Relaxed crystal structures

Ba4HfTi3O12 (I4mm), relaxed in r2SCAN:
{"group": "I4mm", "cell": {"a": 8.061, "c": 8.185}, "sites": [["Ba", "8c", 0.2493, 0.2493, 0], ["Hf", "2a", 0, 0, 0.2527], ["Ti", "2a", 0, 0, 0.7507], ["Ti", "4b", 0, 0.5, 0.2377], ["O", "2a", 0, 0, 0.0001], ["O", "2a", 0, 0, 0.5129], ["O", "4b", 0, 0.5, 0.0154], ["O", "8d", 0.2496, 0, 0.7557], ["O", "8d", 0.2574, 0, 0.2584]]}

Hf7TiO16 (P2), relaxed in r2SCAN:
{"group": "P2", "cell": {"a": 9.732, "b": 5.704, "c": 5.177, "beta": 90.53}, "sites": [["Ti", "1a", 0, 0.1738, 0], ["Hf", "1c", 0.5, 0.1758, 0], ["Hf", "1b", 0, 0.8309, 0.5], ["Hf", "1d", 0.5, 0.811, 0.5], ["Hf", "2e", 0.2462, 0.6765, -0.006], ["Hf", "2e", 0.2459, 0.3141, 0.4943], ["O", "2e", 0.1283, 0.3805, 0.1569], ["O", "2e", 0.108, 0.113, 0.688], ["O", "2e", 0.3611, 0.3882, 0.8219], ["O", "2e", 0.3858, 0.0981, 0.3261], ["O", "2e", 0.3609, 0.5956, 0.3211], ["O", "2e", 0.3863, 0.8878, 0.8251], ["O", "2e", 0.1388, 0.6091, 0.6582], ["O", "2e", 0.1124, 0.8966, 0.1697]]}
